Relaxed point defects in MgIn2N2 (R-3m)

Each is one defect in a periodic cell, named by the atoms that it adds and removes. Nearby atoms may have rearranged, and its site needn't be the most stable one. Unless it was free, the lattice is the bulk crystal's, which may come from another functional.

Mg in place of one In atom (In23Mg13N24, charge +1), loosely relaxed in r2SCAN:
60
Lattice="-4.958 8.5875 0 -6.6107 1.9083 -7.6945 -8.2634 0.9542 7.6945" pbc="T T T"
Mg -9.911 7.609 -7.677
N -8.272 2.867 -6.388
N -9.907 5.737 -6.408
N -11.577 8.582 -6.385
In -9.949 3.824 -5.265
In -11.587 6.651 -5.271
In -6.612 3.821 -5.248
In -8.259 6.685 -5.246
In -13.241 9.533 -5.241
In -9.918 9.541 -5.248
In -9.901 3.808 -2.458
In -11.568 6.687 -2.458
In -6.607 3.811 -2.447
In -8.267 6.675 -2.436
In -13.222 9.539 -2.433
In -9.92 9.542 -2.445
In -13.217 3.805 -2.115
N -6.615 1.904 -1.299
N -3.307 1.913 -1.298
N -11.543 4.78 -1.278
N -8.27 4.766 -1.305
N -4.944 4.766 -1.31
N -13.217 7.62 -1.296
N -9.925 7.626 -1.302
N -6.614 7.625 -1.281
N -14.881 10.5 -1.295
Mg -4.919 2.886 -0.053
Mg -8.303 2.892 -0.037
Mg -1.686 2.879 0.016
Mg -9.887 5.742 0.017
Mg -6.617 5.701 0.012
Mg -11.565 8.547 -0.038
Mg -14.858 8.601 0.018
Mg -8.285 8.594 0.014
Mg -11.507 2.824 0.069
Mg -13.219 5.797 0.074
Mg -5.026 8.545 0.073
N -4.961 0.96 1.286
N -13.224 3.818 1.288
N -9.917 3.822 1.289
N -6.614 3.829 1.279
N -14.861 6.689 1.312
N -11.572 6.683 1.3
N -8.281 6.676 1.312
N -16.516 9.548 1.312
N -13.219 9.553 1.279
Mg -6.611 1.919 1.956
In -9.878 1.911 2.447
In -8.25 4.747 2.434
In -11.566 4.772 2.434
In -13.203 7.683 2.446
In -9.933 7.665 2.438
In -11.556 4.771 5.235
In -9.947 1.89 5.254
In -8.258 4.784 5.25
In -13.241 7.623 5.262
In -9.897 7.62 5.25
N -8.291 2.861 6.407
N -9.909 5.719 6.398
N -11.566 8.543 6.42

Mg in place of one N atom (In24Mg13N23, charge +3), loosely relaxed in r2SCAN:
60
Lattice="-4.958 8.5875 0 -6.6107 1.9083 -7.6945 -8.2634 0.9542 7.6945" pbc="T T T"
N -8.282 2.874 -6.415
N -9.802 5.797 -6.359
N -11.576 8.573 -6.417
In -9.92 3.827 -5.303
In -11.562 6.68 -5.295
In -13.237 9.538 -5.28
In -6.636 3.811 -5.243
In -8.199 6.724 -5.229
In -9.939 9.526 -5.243
In -9.983 3.824 -2.544
In -11.579 6.611 -2.535
In -13.198 9.546 -2.471
In -6.624 3.794 -2.447
In -8.27 6.669 -2.442
In -9.954 9.543 -2.437
N -4.949 4.747 -1.36
N -14.866 10.501 -1.359
N -3.326 1.917 -1.339
N -8.305 4.723 -1.334
N -11.568 4.766 -1.279
N -13.202 7.624 -1.332
N -9.956 7.616 -1.319
N -6.617 7.621 -1.316
Mg -4.407 3.19 -0.064
Mg -11.69 2.856 0.033
Mg -8.792 3.093 -0.044
Mg -13.278 5.633 0.035
Mg -9.937 5.706 0.022
Mg -6.6 5.732 -0.03
Mg -16.388 5.765 0.009
Mg -11.608 8.018 -0.042
Mg -14.852 8.605 -0.036
Mg -8.263 8.592 -0.028
Mg -5.01 8.559 0.026
Mg -18.078 8.691 0.01
Mg -6.568 1.935 0.124
N -5.037 1.004 1.215
N -6.589 3.716 1.22
N -13.128 9.613 1.164
N -13.266 3.797 1.307
N -14.825 6.697 1.312
N -8.275 6.673 1.264
N -16.492 9.582 1.302
N -9.982 3.858 1.354
N -11.569 6.604 1.354
In -9.894 1.92 2.444
In -8.247 4.774 2.42
In -9.906 7.636 2.429
In -13.2 7.658 2.44
In -11.626 4.738 2.458
In -6.61 1.905 2.653
In -11.506 4.798 5.169
In -8.247 4.772 5.224
In -13.213 7.642 5.242
In -9.916 7.635 5.219
In -9.911 1.902 5.251
In -6.63 1.893 5.365
N -8.284 2.882 6.405
N -9.895 5.73 6.375
N -11.559 8.559 6.412

In in place of one N atom (In25Mg12N23, charge +2), loosely relaxed in r2SCAN:
60
Lattice="-4.958 8.5875 0 -6.6107 1.9083 -7.6945 -8.2634 0.9542 7.6945" pbc="T T T"
N -8.288 2.878 -6.427
N -11.559 8.584 -6.445
N -9.792 5.809 -6.34
In -9.907 3.84 -5.286
In -6.636 3.798 -5.272
In -11.542 6.722 -5.268
In -13.261 9.516 -5.322
In -9.915 9.526 -5.283
In -8.178 6.744 -5.229
In -9.965 3.815 -2.533
In -6.634 3.828 -2.498
In -11.577 6.601 -2.507
In -13.136 9.495 -2.544
In -9.995 9.496 -2.515
In -8.267 6.665 -2.44
N -3.366 1.893 -1.367
N -4.964 4.742 -1.373
N -14.816 10.468 -1.398
N -11.56 4.741 -1.267
N -8.29 4.717 -1.313
N -13.225 7.601 -1.315
N -9.941 7.609 -1.301
N -6.62 7.617 -1.307
Mg -4.323 3.239 -0.1
In -6.527 2.001 -0.026
Mg -11.701 2.868 0.024
Mg -8.836 3.081 -0.048
Mg -13.283 5.639 0.03
Mg -9.932 5.711 0.022
Mg -6.612 5.709 -0.014
Mg -16.358 5.776 0.021
Mg -11.626 8.004 -0.046
Mg -14.839 8.608 -0.045
Mg -8.298 8.593 -0.03
Mg -5.015 8.559 0.016
Mg -18.05 8.709 0.004
N -8.313 6.677 1.233
N -5.029 0.996 1.339
N -13.272 3.798 1.277
N -11.583 6.6 1.346
N -14.822 6.691 1.302
N -16.47 9.585 1.25
N -13.129 9.622 1.257
N -6.598 3.801 1.371
N -9.993 3.856 1.354
In -11.642 4.736 2.448
In -9.921 7.621 2.445
In -9.92 1.922 2.472
In -8.276 4.806 2.454
In -13.207 7.646 2.464
In -6.617 1.925 2.712
In -11.507 4.783 5.143
In -8.27 4.753 5.235
In -9.897 7.62 5.228
In -9.923 1.906 5.264
In -13.21 7.644 5.256
In -6.634 1.896 5.373
N -8.288 2.86 6.435
N -9.916 5.716 6.399
N -11.551 8.557 6.407

In in place of one N atom (In25Mg12N23, charge +4), loosely relaxed in r2SCAN:
60
Lattice="-4.958 8.5875 0 -6.6107 1.9083 -7.6945 -8.2634 0.9542 7.6945" pbc="T T T"
N -8.285 2.877 -6.408
N -11.573 8.571 -6.409
N -9.785 5.807 -6.338
In -9.91 3.841 -5.291
In -6.638 3.812 -5.271
In -11.538 6.685 -5.273
In -13.235 9.539 -5.313
In -9.945 9.529 -5.268
In -8.186 6.73 -5.213
In -9.986 3.823 -2.536
In -6.625 3.926 -2.514
In -11.579 6.606 -2.522
In -13.314 9.469 -2.533
In -9.834 9.476 -2.495
In -8.265 6.669 -2.423
N -4.953 4.752 -1.356
N -14.875 10.489 -1.366
N -3.312 1.912 -1.333
N -8.303 4.719 -1.32
N -11.567 4.762 -1.271
N -13.211 7.615 -1.326
N -9.948 7.613 -1.306
N -6.614 7.621 -1.299
In -6.568 1.956 -0.134
Mg -4.351 3.217 -0.063
Mg -11.708 2.864 0.031
Mg -8.855 3.099 -0.045
Mg -13.276 5.625 0.028
Mg -9.937 5.706 0.035
Mg -6.595 5.728 -0.01
Mg -16.377 5.771 0.012
Mg -11.616 7.984 -0.036
Mg -14.86 8.597 -0.018
Mg -8.263 8.594 -0.011
Mg -5.001 8.564 0.012
Mg -18.066 8.696 0.016
N -5.024 0.997 1.243
N -13.147 9.605 1.196
N -6.58 3.739 1.266
N -13.27 3.796 1.313
N -14.822 6.703 1.317
N -8.28 6.673 1.273
N -16.492 9.587 1.314
N -9.991 3.864 1.372
N -11.57 6.596 1.366
In -8.262 4.778 2.438
In -9.912 7.621 2.444
In -9.908 1.933 2.465
In -11.634 4.737 2.464
In -13.197 7.643 2.457
In -6.61 1.903 2.633
In -11.508 4.795 5.173
In -8.26 4.752 5.238
In -9.942 7.631 5.232
In -9.89 1.897 5.264
In -6.621 1.897 5.339
In -13.206 7.659 5.256
N -8.274 2.873 6.414
N -9.904 5.725 6.387
N -11.562 8.57 6.424

In in place of one N atom (In25Mg12N23, charge -2), loosely relaxed in r2SCAN:
60
Lattice="-4.958 8.5875 0 -6.6107 1.9083 -7.6945 -8.2634 0.9542 7.6945" pbc="T T T"
Mg -6.603 1.908 -7.681
N -11.578 8.616 -6.365
N -8.252 2.87 -6.336
N -9.926 5.732 -6.332
In -6.593 3.836 -5.278
In -13.271 9.522 -5.285
In -9.87 9.532 -5.313
In -9.917 3.813 -5.189
In -11.583 6.716 -5.179
In -8.275 6.699 -5.23
In -6.525 4.287 -2.616
In -13.602 9.296 -2.588
In -9.518 9.408 -2.615
In -9.857 3.799 -2.4
In -11.552 6.747 -2.382
In -8.239 6.675 -2.408
In -6.62 1.933 -1.656
N -11.525 4.785 -1.278
N -15.003 10.498 -1.252
N -3.139 1.895 -1.195
N -8.281 4.809 -1.228
N -4.84 4.865 -1.193
N -13.299 7.488 -1.234
N -9.864 7.611 -1.232
N -6.598 7.632 -1.225
Mg -11.586 2.864 -0.015
Mg -16.488 5.72 0.03
Mg -13.23 5.694 -0.002
Mg -9.925 5.722 0.022
Mg -6.604 5.702 0.036
Mg -18.147 8.599 0.004
Mg -14.9 8.566 0.014
Mg -8.293 8.61 0.025
Mg -8.446 2.899 0.069
Mg -4.796 2.985 0.073
Mg -11.645 8.416 0.065
N -16.508 9.512 1.228
N -4.938 0.946 1.336
N -13.224 3.826 1.295
N -9.953 3.801 1.319
N -6.603 3.855 1.328
N -14.904 6.709 1.295
N -11.61 6.662 1.304
N -8.324 6.657 1.286
N -13.227 9.559 1.274
In -6.611 1.915 2.403
In -9.949 1.87 2.474
In -11.587 4.766 2.483
In -8.281 4.767 2.471
In -9.948 7.622 2.467
In -13.256 7.651 2.481
In -6.545 1.938 5.245
In -9.814 1.883 5.283
In -11.595 4.723 5.305
In -8.322 4.685 5.267
In -9.983 7.604 5.266
In -13.197 7.699 5.28
N -9.927 5.698 6.422
N -11.574 8.632 6.43
N -8.205 2.806 6.455

In in place of one N atom (In25Mg12N23, charge +3, atomic moments summing to 0.6 μB), loosely relaxed in r2SCAN:
60
Lattice="-4.958 8.5875 0 -6.6107 1.9083 -7.6945 -8.2634 0.9542 7.6945" pbc="T T T"
N -8.287 2.877 -6.416
N -11.567 8.578 -6.425
N -9.789 5.807 -6.339
In -9.912 3.841 -5.289
In -6.638 3.803 -5.267
In -11.541 6.701 -5.271
In -13.25 9.527 -5.315
In -9.932 9.528 -5.274
In -8.183 6.736 -5.22
In -9.974 3.816 -2.538
In -6.629 3.874 -2.501
In -11.578 6.601 -2.515
In -13.213 9.483 -2.534
In -9.923 9.486 -2.5
In -8.268 6.665 -2.434
N -3.341 1.902 -1.356
N -4.956 4.749 -1.368
N -14.844 10.474 -1.386
N -11.562 4.748 -1.271
N -8.296 4.717 -1.317
N -13.218 7.604 -1.321
N -9.943 7.609 -1.303
N -6.62 7.618 -1.302
In -6.538 1.988 -0.076
Mg -4.323 3.234 -0.094
Mg -11.706 2.87 0.028
Mg -8.846 3.084 -0.049
Mg -13.278 5.636 0.029
Mg -9.933 5.708 0.024
Mg -6.608 5.716 -0.01
Mg -16.36 5.775 0.017
Mg -11.621 7.997 -0.042
Mg -14.847 8.605 -0.034
Mg -8.283 8.59 -0.022
Mg -5.012 8.562 0.016
Mg -18.055 8.708 0.01
N -13.134 9.619 1.223
N -5.032 0.996 1.294
N -13.273 3.797 1.295
N -6.592 3.769 1.327
N -14.823 6.696 1.31
N -8.298 6.674 1.254
N -16.482 9.586 1.283
N -9.994 3.859 1.358
N -11.579 6.598 1.352
In -8.271 4.789 2.445
In -9.92 7.62 2.444
In -9.914 1.929 2.469
In -11.638 4.736 2.454
In -13.202 7.645 2.461
In -6.617 1.913 2.691
In -11.504 4.792 5.151
In -8.265 4.753 5.235
In -9.919 7.627 5.23
In -9.908 1.901 5.264
In -13.208 7.653 5.256
In -6.628 1.897 5.36
N -8.283 2.867 6.425
N -9.91 5.72 6.393
N -11.557 8.563 6.417

In in place of one N atom (In25Mg12N23, charge -1, atomic moments summing to 0.7 μB), loosely relaxed in r2SCAN:
60
Lattice="-4.958 8.5875 0 -6.6107 1.9083 -7.6945 -8.2634 0.9542 7.6945" pbc="T T T"
Mg -6.607 1.911 -7.682
N -11.577 8.618 -6.367
N -8.252 2.866 -6.348
N -9.915 5.745 -6.329
In -6.605 3.85 -5.295
In -13.279 9.52 -5.29
In -9.891 9.546 -5.313
In -9.903 3.817 -5.19
In -11.579 6.721 -5.183
In -8.259 6.7 -5.228
In -6.511 4.236 -2.612
In -13.565 9.296 -2.576
In -9.502 9.39 -2.633
In -9.863 3.793 -2.404
In -11.558 6.725 -2.394
In -8.249 6.662 -2.411
In -6.601 1.901 -1.578
N -11.526 4.779 -1.28
N -13.307 7.481 -1.255
N -14.998 10.486 -1.268
N -3.167 1.905 -1.218
N -8.264 4.778 -1.237
N -4.852 4.881 -1.216
N -9.88 7.616 -1.243
N -6.611 7.624 -1.246
Mg -11.59 2.865 -0.011
Mg -16.493 5.725 0.023
Mg -13.236 5.693 -0.004
Mg -9.924 5.717 0.027
Mg -6.608 5.705 0.033
Mg -18.145 8.611 0.005
Mg -14.904 8.568 0.012
Mg -8.303 8.609 0.021
Mg -8.461 2.909 0.088
Mg -4.78 3.002 0.089
Mg -11.649 8.389 0.082
N -4.932 0.955 1.346
N -13.225 3.831 1.304
N -9.954 3.808 1.332
N -6.599 3.856 1.33
N -14.897 6.713 1.282
N -11.607 6.659 1.322
N -8.326 6.659 1.279
N -16.514 9.531 1.258
N -13.216 9.556 1.271
In -6.607 1.918 2.402
In -9.93 1.872 2.477
In -11.591 4.766 2.488
In -8.276 4.776 2.473
In -9.938 7.626 2.468
In -13.266 7.652 2.476
In -6.553 1.938 5.246
In -9.822 1.888 5.278
In -11.584 4.742 5.298
In -8.331 4.676 5.266
In -9.994 7.613 5.265
In -13.185 7.713 5.285
N -9.927 5.71 6.424
N -11.574 8.639 6.435
N -8.219 2.801 6.456

N in place of one Mg atom (In24Mg11N25, charge +1), loosely relaxed in r2SCAN:
60
Lattice="-4.958 8.5875 0 -6.6107 1.9083 -7.6945 -8.2634 0.9542 7.6945" pbc="T T T"
N -11.369 8.817 -6.789
N -9.943 5.77 -6.406
N -8.38 2.974 -6.348
In -13.122 9.637 -5.396
In -6.585 3.766 -5.345
In -8.245 6.689 -5.284
In -9.957 3.859 -5.222
In -11.554 6.558 -5.175
In -9.779 9.649 -5.21
In -6.656 3.79 -2.515
In -8.406 6.625 -2.532
In -13.217 9.558 -2.501
In -9.994 3.809 -2.441
In -11.643 6.668 -2.377
In -9.931 9.524 -2.414
N -6.801 7.512 -1.441
N -6.643 1.914 -1.32
N -3.329 1.886 -1.285
N -11.635 4.738 -1.255
N -8.323 4.727 -1.322
N -5.005 4.757 -1.314
N -9.983 7.614 -1.307
N -13.25 7.691 -1.305
N -14.933 10.487 -1.308
Mg -6.742 5.687 -0.131
Mg -8.276 2.881 -0.006
Mg -4.985 2.874 -0.007
Mg -3.225 5.576 -0.008
Mg -13.258 5.682 0.032
Mg -9.925 5.744 0
Mg -14.872 8.621 -0.001
Mg -11.593 8.63 -0.001
Mg -8.199 8.592 -0.038
Mg -11.478 2.974 0.128
N -5.003 1.016 1.305
N -9.855 3.863 1.317
N -6.577 3.885 1.296
N -14.852 6.697 1.281
N -11.529 6.743 1.31
N -8.207 6.735 1.256
N -16.494 9.589 1.297
N -13.221 9.587 1.306
N -13.023 3.927 1.44
In -8.223 4.844 2.437
In -13.211 7.654 2.409
In -9.877 7.702 2.379
In -9.875 1.948 2.504
In -6.636 1.927 2.492
In -11.458 4.879 2.531
In -8.279 4.823 5.214
In -13.385 7.562 5.202
In -9.827 7.555 5.183
In -9.882 1.853 5.338
In -11.582 4.747 5.274
In -6.733 1.877 5.384
N -8.298 3.012 6.336
N -9.939 5.755 6.404
N -11.857 8.53 6.737
Mg -9.87 3.74 7.689
N -12.801 8.82 7.676

N in place of one Mg atom (In24Mg11N25, charge +3), loosely relaxed in r2SCAN:
60
Lattice="-4.958 8.5875 0 -6.6107 1.9083 -7.6945 -8.2634 0.9542 7.6945" pbc="T T T"
N -11.508 8.923 -6.759
N -9.971 5.778 -6.364
N -8.369 2.953 -6.325
In -6.584 3.763 -5.313
In -8.244 6.674 -5.261
In -9.972 3.868 -5.227
In -13.331 9.707 -5.216
In -11.584 6.529 -5.12
In -9.681 9.683 -5.113
In -6.641 3.8 -2.484
In -8.397 6.634 -2.521
In -9.983 3.825 -2.448
In -13.199 9.575 -2.402
In -11.619 6.708 -2.343
In -9.905 9.536 -2.344
N -6.752 7.509 -1.435
N -6.618 1.942 -1.291
N -3.281 1.894 -1.269
N -11.648 4.731 -1.278
N -8.321 4.734 -1.32
N -4.939 4.807 -1.279
N -9.957 7.615 -1.28
N -13.248 7.694 -1.288
N -14.952 10.506 -1.309
Mg -6.783 5.685 -0.126
Mg -8.295 2.914 -0.008
Mg -4.969 2.896 0.002
Mg -13.266 5.646 0.023
Mg -9.923 5.737 -0.003
N -4.359 7.51 0.004
Mg -14.89 8.621 -0.012
Mg -11.588 8.625 -0.005
Mg -8.176 8.582 -0.033
Mg -11.46 2.998 0.122
N -4.997 1.02 1.28
N -9.869 3.86 1.309
N -6.578 3.91 1.299
N -14.88 6.67 1.26
N -11.544 6.723 1.279
N -8.204 6.737 1.27
N -16.568 9.557 1.264
N -13.247 9.586 1.271
N -13.061 3.883 1.434
In -13.231 7.643 2.334
In -9.923 7.704 2.331
In -6.65 1.922 2.388
In -8.242 4.836 2.433
In -9.886 1.935 2.471
In -11.479 4.875 2.507
In -13.465 7.493 5.101
In -9.766 7.563 5.119
In -6.688 2.087 5.191
In -8.271 4.84 5.224
In -9.87 1.841 5.31
In -11.566 4.741 5.26
N -8.277 2.988 6.312
N -9.925 5.786 6.361
N -11.91 8.712 6.792
Mg -9.828 3.674 7.689
Mg -11.386 6.361 7.689

N in place of one Mg atom (In24Mg11N25, charge -1), loosely relaxed in r2SCAN:
60
Lattice="-4.958 8.5875 0 -6.6107 1.9083 -7.6945 -8.2634 0.9542 7.6945" pbc="T T T"
N -9.994 5.832 -6.382
N -8.399 2.929 -6.257
In -6.605 3.739 -5.297
In -8.276 6.664 -5.29
In -10.001 3.898 -5.192
In -11.56 6.78 -5.148
In -9.915 9.545 -5.093
In -13.228 9.63 -5.141
In -6.62 3.785 -2.461
In -8.429 6.624 -2.54
In -9.991 3.782 -2.393
In -11.625 6.658 -2.339
In -9.882 9.536 -2.297
In -13.196 9.552 -2.347
N -6.819 7.522 -1.507
N -8.319 4.723 -1.311
N -4.968 4.77 -1.3
N -6.6 1.931 -1.214
N -3.255 1.898 -1.198
N -11.623 4.731 -1.211
N -9.963 7.598 -1.222
N -13.227 7.653 -1.216
N -14.877 10.478 -1.235
Mg -6.818 5.669 -0.133
Mg -18.007 8.521 -0.11
Mg -8.311 2.86 0.022
Mg -16.454 5.621 -0.004
Mg -13.255 5.661 0.039
Mg -9.978 5.702 0.024
N -4.798 7.938 0
Mg -14.845 8.577 0.015
Mg -8.166 8.567 0.012
Mg -11.647 2.829 0.05
Mg -4.976 2.935 0.063
Mg -11.574 8.613 0.062
N -5.128 6.983 0.542
N -5.008 1.011 1.338
N -9.876 3.848 1.329
N -6.56 3.927 1.33
N -14.865 6.656 1.302
N -11.545 6.695 1.335
N -8.171 6.726 1.296
N -16.589 9.561 1.309
N -13.247 9.569 1.33
N -13.093 3.811 1.474
In -9.882 7.673 2.407
In -9.935 1.934 2.478
In -6.642 1.956 2.501
In -11.498 4.804 2.527
In -8.23 4.823 2.451
In -13.224 7.629 2.455
In -8.232 4.805 5.247
In -13.255 7.626 5.248
In -9.793 7.576 5.178
In -9.882 1.865 5.316
In -6.683 1.855 5.345
In -11.547 4.731 5.311
N -11.422 8.459 6.243
N -8.269 2.965 6.343
N -9.88 5.703 6.416

N in place of one Mg atom (In24Mg11N25, charge +2, atomic moments summing to 0.7 μB), loosely relaxed in r2SCAN:
60
Lattice="-4.958 8.5875 0 -6.6107 1.9083 -7.6945 -8.2634 0.9542 7.6945" pbc="T T T"
N -11.408 8.859 -6.796
N -9.961 5.787 -6.395
N -8.37 2.968 -6.341
In -6.59 3.774 -5.326
In -8.252 6.689 -5.281
In -13.192 9.66 -5.329
In -9.96 3.862 -5.231
In -9.742 9.665 -5.162
In -11.571 6.524 -5.138
In -6.655 3.795 -2.499
In -8.403 6.63 -2.527
In -13.202 9.561 -2.456
In -9.988 3.815 -2.44
In -9.92 9.528 -2.376
In -11.635 6.681 -2.349
N -6.78 7.516 -1.437
N -6.632 1.925 -1.305
N -3.309 1.89 -1.276
N -11.641 4.729 -1.259
N -8.322 4.731 -1.32
N -4.986 4.779 -1.301
N -9.973 7.612 -1.292
N -13.255 7.689 -1.295
N -14.938 10.489 -1.313
Mg -6.757 5.689 -0.132
Mg -8.283 2.893 -0.006
Mg -4.982 2.887 -0.002
Mg -3.208 5.532 -0.012
Mg -13.268 5.67 0.031
Mg -9.923 5.734 -0.003
Mg -14.883 8.621 -0.002
Mg -11.592 8.63 0
Mg -8.189 8.586 -0.039
N -19.305 10.626 -0.002
Mg -11.469 2.977 0.122
N -4.999 1.019 1.294
N -9.865 3.862 1.311
N -6.579 3.889 1.303
N -14.864 6.692 1.273
N -11.532 6.737 1.297
N -8.193 6.733 1.26
N -16.53 9.585 1.283
N -13.234 9.587 1.294
N -13.054 3.909 1.437
In -9.888 7.701 2.349
In -8.233 4.838 2.432
In -13.217 7.649 2.378
In -9.883 1.946 2.488
In -6.643 1.915 2.451
In -11.471 4.878 2.515
In -9.778 7.542 5.141
In -8.278 4.822 5.222
In -13.419 7.537 5.162
In -9.881 1.853 5.324
In -6.712 1.947 5.317
In -11.581 4.747 5.272
N -8.292 2.998 6.331
N -9.945 5.771 6.388
N -11.864 8.576 6.738
Mg -9.858 3.721 7.688

N in place of one Mg atom (In24Mg11N25, charge -2, atomic moments summing to 0.7 μB), loosely relaxed in r2SCAN:
60
Lattice="-4.958 8.5875 0 -6.6107 1.9083 -7.6945 -8.2634 0.9542 7.6945" pbc="T T T"
N -8.412 2.956 -6.358
N -9.958 5.8 -6.445
N -11.582 8.688 -5.807
In -6.619 3.742 -5.408
In -9.996 3.895 -5.259
In -8.283 6.702 -5.327
In -11.582 6.597 -5.166
In -13.36 9.692 -5.194
In -9.779 9.679 -5.168
In -6.63 3.815 -2.574
In -8.357 6.687 -2.557
In -9.963 3.833 -2.443
In -11.605 6.704 -2.401
In -13.204 9.608 -2.424
In -9.876 9.587 -2.39
N -4.972 4.698 -1.482
N -6.779 7.602 -1.465
N -8.283 4.78 -1.364
N -3.257 1.939 -1.283
N -6.596 1.951 -1.291
N -11.587 4.797 -1.277
N -13.222 7.699 -1.29
N -9.945 7.656 -1.304
N -14.863 10.531 -1.284
Mg -6.755 5.745 -0.144
Mg -18.026 8.616 -0.113
Mg -11.637 2.879 -0.019
Mg -8.269 2.905 -0.02
Mg -4.977 2.964 -0.042
Mg -13.246 5.723 0.005
Mg -9.937 5.763 -0.028
Mg -14.841 8.626 -0.013
Mg -11.585 8.64 0.004
Mg -8.167 8.611 -0.046
N -4.956 6.451 0.591
N -8.258 6.736 1.228
N -5.006 1.021 1.262
N -9.868 3.872 1.269
N -6.608 3.86 1.266
N -14.874 6.702 1.269
N -11.576 6.746 1.265
N -16.521 9.592 1.278
N -13.239 9.565 1.278
N -13.077 3.905 1.359
In -9.893 1.964 2.44
In -8.225 4.845 2.401
In -11.488 4.859 2.444
In -9.927 7.699 2.371
In -6.651 1.938 2.451
In -13.242 7.649 2.487
In -11.525 4.772 5.212
In -8.24 4.852 5.203
In -9.831 7.652 5.156
In -9.849 1.912 5.292
In -6.668 1.912 5.315
In -13.219 7.702 5.387
N -8.252 3.022 6.324
N -11.408 8.564 6.253
N -9.89 5.764 6.375
Mg -9.897 3.792 7.654

N in place of one In atom (In23Mg12N25, charge +2), loosely relaxed in r2SCAN:
60
Lattice="-4.958 8.5875 0 -6.6107 1.9083 -7.6945 -8.2634 0.9542 7.6945" pbc="T T T"
N -8.194 2.893 -6.417
N -9.963 5.704 -6.41
N -11.597 8.485 -6.404
In -9.965 3.763 -5.285
In -6.593 3.861 -5.257
In -8.278 6.67 -5.27
In -9.946 9.524 -5.296
In -13.196 9.557 -5.254
In -11.588 6.578 -5.204
In -9.895 3.807 -2.465
In -8.265 6.664 -2.49
In -9.905 9.528 -2.498
In -6.592 3.809 -2.444
In -11.593 6.698 -2.423
In -13.207 9.541 -2.43
N -3.292 1.918 -1.369
N -9.899 7.604 -1.359
N -6.586 1.901 -1.284
N -11.579 4.756 -1.35
N -8.239 4.764 -1.279
N -4.989 4.783 -1.274
N -6.611 7.663 -1.338
N -14.87 10.477 -1.27
N -13.239 7.667 -1.248
Mg -8.29 2.889 -0.064
Mg -6.601 5.911 -0.108
Mg -15.065 8.512 -0.103
Mg -4.878 2.665 -0.023
Mg -1.71 2.841 -0.022
Mg -14.856 2.935 -0.025
Mg -11.581 2.871 -0.037
Mg -3.38 5.648 -0.011
Mg -9.856 5.747 -0.024
Mg -13.205 5.794 0.006
Mg -11.364 8.629 -0.012
Mg -8.199 8.588 -0.047
N -4.762 0.848 1.129
N -13.214 3.818 1.276
N -9.905 3.842 1.292
N -8.194 6.61 1.286
N -11.566 6.737 1.274
N -14.816 6.787 1.303
N -16.486 9.542 1.272
N -12.825 9.928 1.64
N -6.767 3.302 1.676
N -7.098 2.196 2.315
In -11.602 4.826 2.416
In -9.894 7.73 2.395
In -10.028 2.002 2.48
In -8.381 4.841 2.521
In -13.146 7.729 2.461
In -9.918 1.919 5.229
In -6.61 1.934 5.24
In -11.602 4.782 5.221
In -13.221 7.649 5.238
In -9.915 7.643 5.207
In -8.264 4.799 5.27
N -8.247 2.869 6.34
N -11.566 8.624 6.332
N -9.967 5.72 6.375

N in place of one In atom (In23Mg12N25, charge +4), loosely relaxed in r2SCAN:
60
Lattice="-4.958 8.5875 0 -6.6107 1.9083 -7.6945 -8.2634 0.9542 7.6945" pbc="T T T"
Mg -11.606 10.475 -7.644
N -8.366 2.87 -6.384
N -9.914 5.732 -6.422
N -11.626 8.5 -6.388
In -6.635 3.833 -5.256
In -8.242 6.691 -5.25
In -9.921 9.513 -5.257
In -9.97 3.882 -5.213
In -11.54 6.607 -5.208
In -13.247 9.535 -5.208
In -6.617 3.811 -2.463
In -8.291 6.663 -2.473
In -9.926 9.537 -2.461
In -9.9 3.804 -2.421
In -11.571 6.698 -2.425
In -13.214 9.544 -2.427
In -13.208 3.81 -2.115
N -6.604 1.912 -1.28
N -3.314 1.884 -1.286
N -11.537 4.788 -1.29
N -8.239 4.774 -1.258
N -4.979 4.773 -1.296
N -13.236 7.644 -1.258
N -9.896 7.649 -1.265
N -6.592 7.643 -1.348
N -14.868 10.476 -1.255
Mg -8.323 2.91 -0.08
Mg -4.888 2.902 -0.108
Mg -6.593 5.891 -0.117
Mg -15.049 8.479 -0.093
Mg -11.558 8.511 -0.084
Mg -8.115 8.519 -0.118
Mg -1.732 2.841 -0.014
Mg -9.882 5.748 0.013
Mg -3.356 5.677 -0.014
Mg -11.501 2.801 0.067
Mg -13.23 5.809 0.064
N -13.26 3.795 1.283
N -9.901 3.823 1.287
N -11.557 6.696 1.293
N -8.274 6.683 1.304
N -14.812 6.763 1.316
N -16.427 9.548 1.319
N -5.421 1.239 1.52
N -6.601 3.288 1.55
N -12.734 9.833 1.489
N -6.599 1.922 1.649
In -11.599 4.755 2.417
In -9.852 1.968 2.47
In -8.302 4.733 2.473
In -9.967 7.625 2.474
In -13.139 7.67 2.469
In -9.923 1.914 5.233
In -11.583 4.759 5.213
In -8.242 4.776 5.248
In -13.216 7.632 5.237
In -9.899 7.639 5.252
N -9.943 5.703 6.347
N -8.29 2.871 6.396
N -11.566 8.541 6.415
